Relaxed point defects in CuZn2InS4 (I-42m)

Each is one defect in a periodic cell, named by the atoms that it adds and removes. Nearby atoms may have rearranged, and its site needn't be the most stable one. Unless it was free, the lattice is the bulk crystal's, which may come from another functional.

One S vacancy (Cu6In6S23Zn12, charge +2), loosely relaxed in r2SCAN:
47
Lattice="2.7268 -8.1803 -5.4789 2.7268 8.1803 -5.4789 8.1803 -2.7268 5.4789" pbc="T T T"
Zn 5.419 -2.719 -8.317
Zn 8.505 -0.364 -7.865
Zn 5.098 3.062 -7.877
S 3.981 -3.971 -6.908
S 6.829 -1.499 -6.881
S 3.985 1.378 -6.897
In 5.841 -5.067 -5.845
Cu 8.113 -2.818 -5.452
Cu 2.751 -2.67 -5.482
In 5.463 0.011 -5.454
Cu 2.74 2.735 -5.507
Cu 8.184 2.721 -5.471
In 10.916 -0.024 -5.411
In 5.449 5.475 -5.426
S 12.333 -3.977 -4.086
S 9.428 -1.469 -4.089
S 4.014 -1.421 -4.062
S 6.931 1.422 -4.091
S 4.016 3.996 -4.074
S 6.87 -4.043 -3.952
Zn 10.839 -2.751 -2.761
Zn 2.717 0.03 -2.769
Zn 5.522 2.706 -2.8
Zn 8.218 -5.52 -2.702
Zn 5.396 -2.688 -2.707
Zn 8.186 -0.012 -2.732
S 9.608 -9.566 -1.432
S 6.738 -6.766 -1.377
S 4.152 -4.173 -1.377
S 9.607 -4.179 -1.403
S 1.33 -1.296 -1.429
S 6.735 -1.286 -1.414
S 4.22 1.26 -1.429
S 9.635 1.291 -1.437
S 6.733 4.165 -1.427
Cu 10.58 5.135 -0.35
In 8.181 -2.716 -0.009
Cu 5.521 0.026 0.006
In 8.187 2.72 -0.031
S 9.628 -6.692 1.378
S 6.734 -4.153 1.387
S 4.21 -1.267 1.385
S 9.637 -1.273 1.389
S 6.772 1.3 1.413
Zn 8.152 -5.417 2.713
Zn 5.478 -2.74 2.729
Zn 8.207 -0.014 2.701

One S vacancy (Cu6In6S23Zn12, charge -2), relaxed in r2SCAN:
47
Lattice="2.7268 -8.1803 -5.4789 2.7268 8.1803 -5.4789 8.1803 -2.7268 5.4789" pbc="T T T"
Zn 5.471 -2.702 -8.191
Zn 5.965 2.248 -8.073
Zn 7.725 0.511 -8.039
S 4.03 -3.984 -6.946
S 6.92 -1.448 -6.854
S 4.018 1.419 -6.86
In 5.437 -0.053 -5.466
Cu 2.745 2.754 -5.487
In 4.768 -6.099 -5.429
Cu 8.074 -2.87 -5.416
S 6.702 -4.22 -4.172
S 12.465 -3.881 -4.135
S 4.008 -1.487 -4.072
S 9.451 -1.469 -4.082
S 6.895 1.439 -4.084
S 4.045 4.071 -4.094
Zn 8.123 -5.408 -2.814
Zn 5.51 -2.824 -2.795
Zn 2.813 0.027 -2.76
Zn 10.93 -2.72 -2.735
Zn 8.177 -0.002 -2.748
Zn 5.437 2.735 -2.731
S 9.606 -9.538 -1.496
S 1.336 -1.301 -1.467
S 9.624 -4.189 -1.432
S 6.733 -1.302 -1.425
S 4.163 1.327 -1.44
S 9.638 1.311 -1.438
S 6.759 4.213 -1.441
S 6.836 -6.7 -1.329
S 4.21 -4.109 -1.327
Cu 10.888 -5.547 0.007
In 8.198 -2.729 -0.027
In 2.801 -2.636 0.033
Cu 5.399 0.011 -0.021
In 8.247 2.823 -0.032
In 8.236 -8.161 0.053
Cu 5.516 -5.409 0.058
S 6.77 1.361 1.316
S 9.631 -1.282 1.385
S 9.787 -6.915 1.508
S 6.792 -4.118 1.471
S 4.038 -1.084 1.484
Zn 8.304 -5.523 2.684
Zn 5.384 -2.593 2.68
Zn 8.211 0.119 2.671
Cu 8.245 -2.63 5.274

One S vacancy (Cu6In6S23Zn12, charge +1, atomic moments summing to 0.6 μB), relaxed in r2SCAN:
47
Lattice="2.7268 -8.1803 -5.4789 2.7268 8.1803 -5.4789 8.1803 -2.7268 5.4789" pbc="T T T"
Zn 5.449 -2.79 -8.214
Zn 8.479 -0.269 -7.962
Zn 5.192 3.026 -7.965
S 4.035 -4.042 -6.867
S 6.87 -1.446 -6.899
S 4.025 1.408 -6.914
Cu 8.141 -2.769 -5.46
Cu 2.771 -2.702 -5.528
In 5.481 0.021 -5.455
Cu 2.745 2.73 -5.507
Cu 8.176 2.718 -5.467
In 5.456 5.469 -5.452
In 10.92 -0.013 -5.45
In 5.256 -5.648 -5.311
S 6.846 -4.055 -4.095
S 12.384 -4.007 -4.06
S 4.026 -1.426 -4.092
S 9.449 -1.449 -4.088
S 6.89 1.467 -4.053
S 4.025 4.009 -4.084
Zn 8.193 -5.419 -2.783
Zn 5.484 -2.705 -2.782
Zn 10.889 -2.737 -2.776
Zn 2.785 0.048 -2.761
Zn 8.181 0.013 -2.744
Zn 5.428 2.732 -2.695
S 9.625 -9.568 -1.445
S 6.758 -6.73 -1.402
S 4.185 -4.153 -1.408
S 9.627 -4.161 -1.432
S 1.341 -1.288 -1.447
S 6.747 -1.278 -1.428
S 4.138 1.314 -1.382
S 9.635 1.299 -1.434
S 6.754 4.183 -1.417
Cu 10.631 5.174 -0.307
In 8.207 -2.699 -0.03
Cu 5.489 0.057 -0.045
In 8.196 2.738 -0.02
S 9.627 -6.686 1.363
S 6.752 -4.144 1.373
S 4.227 -1.27 1.363
S 9.64 -1.275 1.39
S 6.763 1.313 1.391
Zn 8.158 -5.417 2.717
Zn 5.482 -2.742 2.726
Zn 8.231 0.051 2.707

One S vacancy (Cu6In6S23Zn12, charge -1, atomic moments summing to 0.6 μB), loosely relaxed in r2SCAN:
47
Lattice="2.7268 -8.1803 -5.4789 2.7268 8.1803 -5.4789 8.1803 -2.7268 5.4789" pbc="T T T"
Zn 5.476 -2.756 -8.174
S 4.043 -4.012 -6.884
S 6.904 -1.409 -6.895
S 4.078 1.442 -6.929
Cu 8.119 -2.784 -5.465
In 5.448 -0.018 -5.472
Cu 2.769 2.733 -5.518
In 5.005 -5.84 -5.213
S 6.792 -4.108 -4.142
S 12.394 -3.98 -4.073
S 4.014 -1.449 -4.069
S 9.457 -1.448 -4.086
S 6.877 1.452 -4.058
S 4.038 4.036 -4.088
Zn 3.144 -5.792 -2.759
Zn 8.162 -5.398 -2.798
Zn 5.504 -2.765 -2.776
Zn 5.164 -7.836 -2.696
Zn 10.915 -2.707 -2.735
Zn 8.179 0.007 -2.747
Zn 2.803 0.051 -2.739
Zn 5.412 2.726 -2.689
S 9.619 -9.551 -1.472
S 1.339 -1.296 -1.45
S 6.792 -6.699 -1.38
S 9.63 -4.168 -1.417
S 4.209 -4.148 -1.382
S 6.732 -1.278 -1.41
S 4.121 1.338 -1.368
S 9.642 1.304 -1.437
S 6.755 4.202 -1.432
Cu 10.695 5.258 -0.28
In 8.213 -8.152 0.03
Cu 10.898 -5.503 0.008
Cu 5.484 -5.432 0.048
In 2.779 -2.695 0.016
In 8.193 -2.715 -0.016
Cu 5.409 0.015 -0.005
In 8.206 2.767 -0.031
S 6.775 -4.131 1.449
S 9.651 -1.277 1.379
S 6.766 1.324 1.365
S 9.767 -6.883 1.478
S 4.038 -1.128 1.466
Zn 8.276 -5.505 2.694
Zn 5.398 -2.628 2.694
Zn 8.249 0.09 2.703

One Zn vacancy (Cu6In6S24Zn11, charge -2), relaxed in r2SCAN:
47
Lattice="2.7268 -8.1803 -5.4789 2.7268 8.1803 -5.4789 8.1803 -2.7268 5.4789" pbc="T T T"
Zn 5.465 -2.726 -8.222
S 4.024 -4.02 -6.885
S 6.881 -1.437 -6.884
S 4.023 1.469 -6.927
Cu 8.178 -2.723 -5.481
In 5.388 0.057 -5.549
Cu 2.743 2.68 -5.495
Cu 2.776 -8.172 -5.45
In 5.385 -5.516 -5.414
S 6.892 -4.022 -4.088
S 12.334 -4.018 -4.07
S 4.033 -1.428 -4.075
S 9.474 -1.429 -4.083
S 6.89 1.437 -4.09
S 4.024 4.026 -4.088
S 3.981 -6.887 -4.028
Zn 5.404 -8.159 -2.793
Zn 8.184 0.006 -2.755
Zn 5.45 2.723 -2.762
Zn 8.141 -5.465 -2.733
Zn 5.426 -2.766 -2.702
Zn 10.932 -2.675 -2.687
Zn 2.735 -0.02 -2.731
S 4.169 -4.192 -1.454
S 9.607 -9.622 -1.387
S 6.736 -6.771 -1.407
S 9.6 -4.17 -1.431
S 1.295 -1.302 -1.404
S 6.754 -1.285 -1.416
S 4.162 1.302 -1.411
S 9.617 1.294 -1.414
S 6.742 4.157 -1.414
In 2.8 -2.788 -0.077
Cu 10.867 -5.461 0.023
Cu 5.451 -5.407 -0.022
In 8.182 -2.733 -0.002
Cu 5.443 -0.01 0
In 8.19 2.725 -0.005
In 8.235 -8.108 0.061
S 9.654 -6.752 1.44
S 6.751 -4.155 1.424
S 4.158 -1.301 1.415
S 9.61 -1.289 1.426
S 6.743 1.287 1.41
Zn 8.244 -5.483 2.684
Zn 5.459 -2.711 2.741
Zn 8.172 -0.006 2.77

One Zn vacancy (Cu6In6S24Zn11, charge -1, atomic moments summing to 0.9 μB), relaxed in r2SCAN:
47
Lattice="2.7268 -8.1803 -5.4789 2.7268 8.1803 -5.4789 8.1803 -2.7268 5.4789" pbc="T T T"
Zn 5.467 -2.722 -8.217
S 4.025 -4.019 -6.885
S 6.882 -1.435 -6.88
S 4.016 1.477 -6.936
Cu 8.177 -2.725 -5.482
In 5.383 0.056 -5.546
Cu 2.744 2.683 -5.494
In 5.394 -5.507 -5.414
S 6.89 -4.022 -4.082
S 12.334 -4.018 -4.069
S 4.035 -1.436 -4.069
S 9.471 -1.429 -4.085
S 6.881 1.439 -4.087
S 4.024 4.026 -4.082
S 3.986 -6.91 -4.046
Zn 5.411 -8.164 -2.778
Zn 8.179 0.003 -2.758
Zn 8.154 -5.461 -2.748
Zn 5.435 -2.767 -2.698
Zn 10.926 -2.677 -2.692
Zn 2.749 -0.016 -2.729
Zn 5.45 2.724 -2.749
S 4.161 -4.206 -1.465
S 9.603 -9.616 -1.393
S 6.738 -6.76 -1.416
S 9.606 -4.178 -1.426
S 1.297 -1.301 -1.401
S 6.754 -1.288 -1.415
S 4.162 1.301 -1.403
S 9.616 1.289 -1.417
S 6.743 4.161 -1.413
In 2.806 -2.792 -0.06
Cu 10.87 -5.469 0.017
Cu 5.451 -5.407 -0.033
In 8.182 -2.733 -0.005
Cu 0.052 0.016 0.009
Cu 5.444 -0.015 -0.005
In 8.183 2.721 0.001
In 8.231 -8.102 0.07
S 9.659 -6.728 1.445
S 6.741 -4.154 1.423
S 4.157 -1.292 1.415
S 9.615 -1.302 1.428
S 6.742 1.28 1.41
Zn 8.223 -5.481 2.699
Zn 5.448 -2.705 2.74
Zn 8.179 -0.002 2.758

One In vacancy (Cu6In5S24Zn12, charge -3), relaxed in r2SCAN:
47
Lattice="2.7268 -8.1803 -5.4789 2.7268 8.1803 -5.4789 8.1803 -2.7268 5.4789" pbc="T T T"
Cu 5.45 -0.008 -10.946
Zn 8.086 -0.087 -8.153
Zn 5.56 -2.643 -8.147
Zn 5.368 2.656 -8.13
S 4.016 -4.012 -6.903
S 6.814 -1.354 -6.814
S 4.101 1.357 -6.814
In 5.453 -5.451 -5.488
Cu 8.119 -2.682 -5.54
In 10.867 0.004 -5.452
Cu 2.788 2.669 -5.529
In 5.45 5.402 -5.487
Cu 2.781 -2.668 -5.426
Cu 8.137 2.668 -5.428
S 4.101 -1.354 -4.155
S 6.815 1.357 -4.158
S 4.016 -6.875 -4.075
S 6.888 -4.015 -4.07
S 12.334 -4.026 -4.07
S 9.458 -1.46 -4.071
S 4.002 4.01 -4.062
Zn 5.346 -2.657 -2.819
Zn 2.82 -0.097 -2.818
Zn 8.102 0.079 -2.842
Zn 5.539 2.647 -2.842
Zn 8.165 5.442 -2.751
Zn 8.18 -5.441 -2.742
Zn 10.989 -2.617 -2.671
Zn 10.913 2.71 -2.742
S 9.597 -9.613 -1.411
S 6.742 -6.75 -1.435
S 4.177 -4.176 -1.422
S 9.625 -4.163 -1.424
S 1.295 -1.298 -1.411
S 6.753 -1.305 -1.424
S 4.161 1.297 -1.418
S 9.62 1.266 -1.417
S 6.73 4.162 -1.415
In 8.199 -2.717 -0.02
Cu 5.457 -0.012 -0.02
In 8.205 2.74 -0.035
S 9.628 -6.739 1.391
S 6.752 -4.163 1.396
S 4.156 -1.295 1.395
S 9.626 -1.295 1.417
S 6.756 1.292 1.392
Zn 8.199 -0.002 2.738

One In vacancy (Cu6In5S24Zn12, charge -2, atomic moments summing to 0.8 μB), relaxed in r2SCAN:
47
Lattice="2.7268 -8.1803 -5.4789 2.7268 8.1803 -5.4789 8.1803 -2.7268 5.4789" pbc="T T T"
Cu 5.456 -0.005 -10.95
Zn 5.527 -2.659 -8.159
Zn 8.101 -0.073 -8.166
Zn 5.389 2.658 -8.143
S 4.013 -4.015 -6.9
S 6.826 -1.376 -6.834
S 4.088 1.365 -6.831
In 5.452 -5.453 -5.485
Cu 8.122 -2.672 -5.546
In 10.888 0.012 -5.465
Cu 2.787 2.663 -5.538
In 5.453 5.413 -5.489
Cu 2.79 -2.665 -5.418
Cu 8.138 2.667 -5.426
S 4.102 -1.353 -4.154
S 4.017 -6.882 -4.069
S 6.887 -4.012 -4.067
S 12.34 -4.021 -4.073
S 9.469 -1.444 -4.074
S 6.821 1.367 -4.148
S 4.006 4.007 -4.061
Zn 5.352 -2.655 -2.811
Zn 2.818 -0.087 -2.818
Zn 8.099 0.07 -2.828
Zn 5.513 2.63 -2.828
Zn 8.166 5.45 -2.751
Zn 8.18 -5.444 -2.74
Zn 10.976 -2.637 -2.689
S 9.603 -9.616 -1.413
S 6.744 -6.751 -1.429
S 4.174 -4.177 -1.42
S 9.626 -4.161 -1.424
S 1.3 -1.291 -1.413
S 6.747 -1.302 -1.423
S 4.154 1.288 -1.412
S 9.627 1.263 -1.414
S 6.714 4.164 -1.417
In 8.187 -2.723 -0.021
Cu 5.454 -0.013 -0.014
In 8.198 2.738 -0.02
S 9.642 -6.74 1.398
S 6.748 -4.17 1.407
S 4.155 -1.292 1.401
S 9.616 -1.295 1.416
S 6.748 1.292 1.395
Zn 8.201 -5.463 2.74
Zn 8.191 0.001 2.738

One interstitial S atom (Cu6In6S25Zn12, charge -2), loosely relaxed in r2SCAN:
49
Lattice="2.7268 -8.1803 -5.4789 2.7268 8.1803 -5.4789 8.1803 -2.7268 5.4789" pbc="T T T"
Zn 5.393 -2.729 -8.277
S 3.952 1.455 -6.956
S 4.015 -4.012 -6.91
S 6.829 -1.424 -6.935
In 5.436 -5.485 -5.533
Cu 8.137 -2.734 -5.539
In 5.376 0.026 -5.511
Cu 8.132 2.849 -5.392
In 5.471 5.313 -5.332
S 3.998 -6.9 -4.082
S 12.28 -4.059 -4.148
S 6.828 -3.989 -4.111
S 4.116 -1.568 -4.119
S 9.44 -1.447 -4.143
S 6.811 1.463 -4.122
S 3.977 3.925 -4.01
S 9.11 -6.655 -3.789
Zn 2.694 -5.431 -2.781
Zn 10.866 -2.762 -2.822
Zn 8.2 0.067 -2.795
Zn 5.451 -8.17 -2.737
Zn 5.507 -2.742 -2.717
Zn 5.436 2.679 -2.69
Zn 8.235 5.421 -2.711
Zn 7.953 -5.256 -2.526
Zn 3.044 -0.421 -2.427
S 9.667 1.615 -1.959
S 6.714 -1.249 -1.483
S 9.66 -9.597 -1.433
S 4.134 -4.172 -1.432
S 9.558 -4.02 -1.363
S 6.742 4.143 -1.411
S 6.608 -6.735 -1.289
S 1.343 -1.461 -1.256
S 4.271 1.239 -1.282
Cu 10.919 -5.374 -0.12
Cu 10.927 0.027 -0.078
In 8.184 -8.177 -0.038
In 8.099 2.53 -0.036
Cu 10.907 5.414 -0.021
In 8.4 -2.329 0.115
Cu 5.541 0.014 0.167
S 8.791 0.265 0.468
S 6.801 -3.934 1.238
S 9.705 -6.723 1.268
S 4.167 -1.324 1.466
S 9.944 -1.799 1.931
Zn 8.331 -5.218 2.439
Zn 8.137 0.105 2.644

One interstitial S atom (Cu6In6S25Zn12, charge -1, atomic moments summing to 0.8 μB), loosely relaxed in r2SCAN:
49
Lattice="2.7268 -8.1803 -5.4789 2.7268 8.1803 -5.4789 8.1803 -2.7268 5.4789" pbc="T T T"
Zn 5.419 -2.71 -8.25
Zn 8.132 0.007 -8.162
S 4.069 1.503 -7.135
S 6.79 -1.403 -6.878
S 4.004 -3.953 -6.849
Cu 8.155 -2.729 -5.573
In 5.445 -5.421 -5.489
Cu 13.611 -2.735 -5.457
In 5.216 0.014 -5.454
In 5.44 5.451 -5.451
In 10.855 0.028 -5.432
Cu 8.16 2.825 -5.359
S 2.536 0.698 -4.562
S 4.037 -6.888 -4.104
S 12.288 -4.08 -4.144
S 6.883 -3.982 -4.102
S 9.403 -1.449 -4.113
S 6.796 1.449 -4.113
S 3.995 4.016 -4.086
S 4.179 -1.701 -3.97
S 9.055 -6.734 -3.919
Zn 2.786 -5.37 -2.852
Zn 10.871 -2.756 -2.823
Zn 8.133 0.038 -2.8
Zn 5.446 2.751 -2.735
Zn 8.164 5.433 -2.686
Zn 7.974 -5.31 -2.575
Zn 5.585 -2.821 -2.617
Zn 2.976 -0.199 -2.559
S 9.672 1.436 -1.723
S 9.585 -9.591 -1.364
S 4.149 -4.172 -1.369
S 9.553 -4.108 -1.44
S 1.308 -1.262 -1.395
S 6.719 -1.234 -1.413
S 4.195 1.326 -1.355
S 6.774 4.091 -1.372
S 6.626 -6.726 -1.296
Cu 10.859 0.016 -0.168
Cu 10.92 -5.331 -0.05
In 8.37 -2.408 0.062
Cu 5.397 -0.013 0.052
In 8.129 2.448 0.069
S 8.857 0.06 0.904
S 9.656 -6.674 1.311
S 6.824 -3.947 1.337
S 4.119 -1.306 1.474
Zn 8.247 -5.301 2.571
Zn 7.87 0.281 2.92

One interstitial Cu atom (Cu7In6S24Zn12, charge +1), relaxed in r2SCAN:
49
Lattice="2.7268 -8.1803 -5.4789 2.7268 8.1803 -5.4789 8.1803 -2.7268 5.4789" pbc="T T T"
Zn 5.569 -2.775 -8.226
Zn 8.197 -0.02 -8.211
S 4.096 -4.089 -6.879
S 6.916 -1.455 -6.887
S 4.046 1.438 -6.897
Cu 8.191 -2.75 -5.486
In 5.474 -0.009 -5.49
Cu 2.751 2.711 -5.496
In 5.515 -5.542 -5.419
S 4.014 -6.927 -4.054
S 12.346 -4.058 -4.061
S 6.907 -4.014 -4.078
S 4.029 -1.451 -4.098
S 9.474 -1.441 -4.11
S 6.907 1.428 -4.082
S 4.055 3.993 -4.113
Cu 10.91 -5.473 -2.807
Zn 5.456 -2.729 -2.752
Zn 10.908 -2.637 -2.75
Zn 2.753 -0.027 -2.751
Zn 8.194 -0.014 -2.773
Zn 5.465 2.709 -2.768
Zn 2.744 -5.444 -2.746
Zn 8.119 -5.443 -2.72
S 9.664 1.246 -1.455
S 9.62 -9.654 -1.402
S 6.743 -6.755 -1.406
S 4.193 -4.175 -1.425
S 9.589 -4.108 -1.398
S 1.308 -1.307 -1.425
S 6.763 -1.294 -1.434
S 4.186 1.275 -1.429
S 6.73 4.164 -1.44
In 8.2 2.7 -0.152
Cu 10.938 -5.461 -0.077
Cu 5.427 -0.063 -0.058
In 8.202 -8.177 -0.012
Cu 5.459 -5.461 -0.003
In 2.766 -2.73 -0.023
Cu 0.056 0.006 -0.038
In 8.132 -2.685 0.058
S 9.659 -6.741 1.372
S 6.741 -4.186 1.415
S 4.185 -1.286 1.406
S 9.661 -1.297 1.397
S 6.77 1.282 1.412
Zn 8.221 -5.468 2.709
Zn 5.458 -2.733 2.726
Zn 8.216 -0.101 2.754

One interstitial Zn atom (Cu6In6S24Zn13, charge +2), loosely relaxed in r2SCAN:
49
Lattice="2.7268 -8.1803 -5.4789 2.7268 8.1803 -5.4789 8.1803 -2.7268 5.4789" pbc="T T T"
Zn 5.652 -2.774 -8.215
Zn 8.18 -0.016 -8.203
S 4.109 -4.095 -6.872
S 6.906 -1.43 -6.864
S 4.041 1.469 -6.883
Cu 8.175 -2.74 -5.482
In 5.454 0.014 -5.472
Cu 2.733 2.729 -5.491
Cu 8.161 2.733 -5.474
In 5.519 -5.583 -5.356
S 6.863 -3.972 -4.086
S 4.008 -1.429 -4.085
S 9.441 -1.417 -4.12
S 6.89 1.447 -4.074
S 4.053 4 -4.127
S 3.973 -6.93 -4.029
S 12.28 -4.095 -4.026
Zn 8.177 0.011 -2.775
Zn 5.445 2.717 -2.769
Zn 8.162 5.451 -2.757
Zn 10.913 -5.456 -2.676
Zn 2.733 -5.408 -2.734
Zn 8.016 -5.393 -2.712
Zn 5.43 -2.688 -2.73
Zn 10.878 -2.53 -2.738
Zn 2.73 -0.034 -2.718
S 9.666 1.249 -1.466
S 9.586 -9.665 -1.376
S 6.714 -6.74 -1.399
S 4.187 -4.153 -1.422
S 9.552 -4.067 -1.404
S 1.282 -1.303 -1.399
S 6.757 -1.26 -1.418
S 4.171 1.289 -1.414
S 6.693 4.188 -1.448
In 8.185 2.709 -0.243
Cu 10.923 -5.437 -0.055
In 8.181 -8.151 -0.004
In 2.772 -2.71 -0.018
Cu 0.04 0.013 -0.023
Cu 5.418 -0.036 -0.042
In 8.073 -2.641 0.11
S 9.645 -6.723 1.373
S 6.72 -4.187 1.422
S 4.182 -1.259 1.42
S 9.668 -1.297 1.4
S 6.812 1.343 1.464
Zn 8.218 -5.447 2.711
Zn 8.229 -0.185 2.796

One interstitial Zn atom (Cu6In6S24Zn13, charge +1, atomic moments summing to 0.7 μB), relaxed in r2SCAN:
49
Lattice="2.7268 -8.1803 -5.4789 2.7268 8.1803 -5.4789 8.1803 -2.7268 5.4789" pbc="T T T"
Zn 5.599 -2.756 -8.234
Zn 8.171 -0.027 -8.164
S 4.095 -4.068 -6.867
S 4.027 1.457 -6.882
S 6.887 -1.457 -6.85
Cu 8.164 -2.752 -5.457
Cu 2.736 -2.723 -5.49
In 5.444 0.004 -5.473
In 5.519 -5.578 -5.397
S 12.335 -4.036 -4.122
S 4.008 -1.436 -4.086
S 9.453 -1.424 -4.106
S 6.896 1.452 -4.098
S 4.044 4.005 -4.121
S 3.99 -6.95 -3.994
S 6.893 -3.998 -4.044
Zn 10.899 -2.588 -2.75
Zn 8.159 0.002 -2.776
Zn 5.447 2.711 -2.774
Zn 2.744 -5.433 -2.726
Zn 8.072 -5.415 -2.7
Zn 10.924 -5.441 -2.724
Zn 5.443 -2.701 -2.74
Zn 2.741 0 -2.744
Zn 8.164 5.458 -2.733
S 9.657 1.242 -1.465
S 9.603 -9.63 -1.392
S 6.729 -6.743 -1.389
S 4.182 -4.149 -1.415
S 9.576 -4.083 -1.388
S 1.304 -1.285 -1.418
S 6.707 -1.23 -1.436
S 4.211 1.257 -1.436
S 6.683 4.189 -1.437
In 8.174 2.708 -0.223
In 8.191 -8.157 0.007
Cu 5.452 -5.429 0.002
In 2.761 -2.704 -0.014
Cu 0.065 0.041 -0.038
Cu 5.401 -0.044 -0.003
Cu 10.904 -0.005 -0.004
In 8.069 -2.643 0.064
S 9.641 -6.732 1.402
S 4.164 -1.27 1.439
S 9.648 -1.273 1.417
S 6.763 1.303 1.401
S 6.704 -4.176 1.457
Zn 8.206 -5.435 2.723
Zn 8.223 -0.119 2.773

One interstitial In atom (Cu6In7S24Zn12, charge +3), loosely relaxed in r2SCAN:
49
Lattice="2.7268 -8.1803 -5.4789 2.7268 8.1803 -5.4789 8.1803 -2.7268 5.4789" pbc="T T T"
Zn 5.726 -2.547 -7.982
S 4.038 -4.052 -6.89
S 4.028 1.418 -6.927
S 6.992 -1.247 -6.755
Cu 2.729 -2.747 -5.477
In 5.504 -5.544 -5.438
Cu 8.156 -2.684 -5.395
In 10.836 0.044 -5.42
In 5.424 0.076 -5.387
Cu 2.734 8.081 -5.419
S 3.98 -6.915 -4.076
S 6.925 -4.058 -4.085
S 12.315 -4.147 -4.095
S 4.031 -1.477 -4.091
S 6.938 1.48 -4.052
S 4.04 4.095 -4.074
S 9.472 -1.448 -4.017
Zn 5.496 -8.096 -2.761
Zn 2.748 -5.433 -2.75
Zn 5.476 -2.77 -2.775
Zn 5.415 2.657 -2.787
Zn 8.226 -5.447 -2.73
Zn 10.883 -2.752 -2.715
Zn 2.804 -0.077 -2.711
Zn 8.135 -0.045 -2.74
S 6.506 4.357 -1.598
S 6.783 -6.706 -1.429
S 4.192 -4.183 -1.425
S 9.652 -4.197 -1.405
S 1.292 -1.273 -1.417
S 6.73 -1.321 -1.427
S 4.2 1.26 -1.419
S 9.544 1.372 -1.409
S 9.462 -9.781 -1.251
In 7.918 2.994 -0.322
In 8.133 -2.797 -0.068
In 2.82 -2.659 -0.085
Cu 10.936 -0.057 -0.114
Cu 5.485 -5.443 -0.016
Cu 5.545 0.018 -0.01
S 9.634 -6.743 1.408
S 6.738 -4.171 1.423
S 4.18 -1.2 1.367
S 6.867 1.293 1.355
In 9.536 1.344 1.441
S 9.587 -1.356 1.453
Zn 5.421 -2.684 2.619
Zn 8.242 -5.413 2.704
Zn 8.026 -0.321 2.989

One interstitial In atom (Cu6In7S24Zn12, charge +1), relaxed in r2SCAN:
49
Lattice="2.7268 -8.1803 -5.4789 2.7268 8.1803 -5.4789 8.1803 -2.7268 5.4789" pbc="T T T"
Zn 5.495 -2.668 -8.17
Zn 8.099 0.026 -8.194
Zn 5.431 2.695 -8.246
S 4.019 1.457 -6.877
S 6.91 -1.405 -6.826
S 4.174 -3.905 -6.675
In 5.29 5.299 -5.598
In 5.421 0.014 -5.454
In 10.903 -0.005 -5.462
Cu 2.759 2.725 -5.468
Cu 8.154 2.68 -5.537
In 5.547 -5.484 -5.371
Cu 8.206 -2.687 -5.448
S 4.007 -6.895 -4.089
S 6.975 -4.02 -4.054
S 3.974 -1.433 -4.076
S 6.873 1.466 -4.091
S 12.398 -3.941 -4.007
S 9.481 -1.423 -4.046
S 3.977 4 -4.01
S 9.84 -6.436 -3.624
Zn 5.367 -2.836 -2.888
Zn 8.147 0.031 -2.79
Zn 5.493 2.744 -2.75
Zn 10.857 2.651 -2.769
Zn 10.892 -2.7 -2.688
Zn 2.737 -0.042 -2.705
Zn 8.199 5.332 -2.736
Zn 8.137 -5.276 -2.518
S 6.694 -1.405 -1.678
S 4.143 -4.215 -1.453
S 1.22 -1.323 -1.454
S 9.647 -9.605 -1.386
S 6.748 -6.775 -1.431
S 9.584 1.244 -1.376
S 4.168 1.327 -1.421
S 6.732 4.18 -1.376
S 9.596 -4.017 -1.254
Cu 4.798 -0.635 -0.649
Cu 10.842 -5.417 0.033
Cu 0.019 -0.022 -0.006
In 8.3 2.846 -0.022
In 8.113 -2.632 0.14
In 6.528 -0.582 1.221
S 9.611 -6.755 1.408
S 6.699 -4.281 1.391
S 3.936 -1.414 1.376
S 9.763 -1.244 1.503
Zn 8.553 0.033 3.033

One interstitial In atom (Cu6In7S24Zn12, charge +2, atomic moments summing to 0.7 μB), relaxed in r2SCAN:
49
Lattice="2.7268 -8.1803 -5.4789 2.7268 8.1803 -5.4789 8.1803 -2.7268 5.4789" pbc="T T T"
Zn 5.509 -2.65 -8.193
Zn 8.085 0.05 -8.187
Zn 5.42 2.704 -8.236
S 4.014 1.46 -6.862
S 6.917 -1.403 -6.836
S 4.202 -3.895 -6.688
In 5.281 5.301 -5.607
In 5.438 0.019 -5.463
In 10.887 0.007 -5.457
Cu 2.731 2.723 -5.455
Cu 8.15 2.686 -5.516
Cu 2.729 -2.704 -5.405
Cu 8.191 -2.685 -5.443
In 5.552 -5.457 -5.341
S 3.993 -6.882 -4.095
S 6.882 1.457 -4.072
S 6.964 -3.975 -4.008
S 12.396 -3.946 -4.039
S 4.004 -1.405 -4.042
S 9.477 -1.428 -4.045
S 3.973 3.998 -4.019
S 9.811 -6.529 -3.702
Zn 5.377 -2.791 -2.803
Zn 8.192 0.051 -2.787
Zn 5.474 2.729 -2.754
Zn 10.873 2.664 -2.773
Zn 10.93 -2.681 -2.717
Zn 2.68 -0.018 -2.743
Zn 8.135 5.285 -2.718
Zn 8.138 -5.322 -2.561
S 6.757 -1.357 -1.515
S 1.219 -1.308 -1.46
S 4.105 1.334 -1.451
S 9.613 -9.603 -1.427
S 6.74 -6.76 -1.427
S 4.143 -4.208 -1.437
S 9.615 1.26 -1.394
S 6.699 4.154 -1.356
S 9.69 -4.116 -1.333
Cu 4.799 -0.569 -0.608
Cu 0.016 -0.001 -0.024
In 8.315 2.835 -0.049
In 8.219 -2.79 0.052
In 6.506 -0.667 1.261
S 9.615 -6.749 1.398
S 6.704 -4.244 1.378
S 3.952 -1.398 1.39
S 9.635 -1.237 1.447
Zn 8.529 0.058 3.078
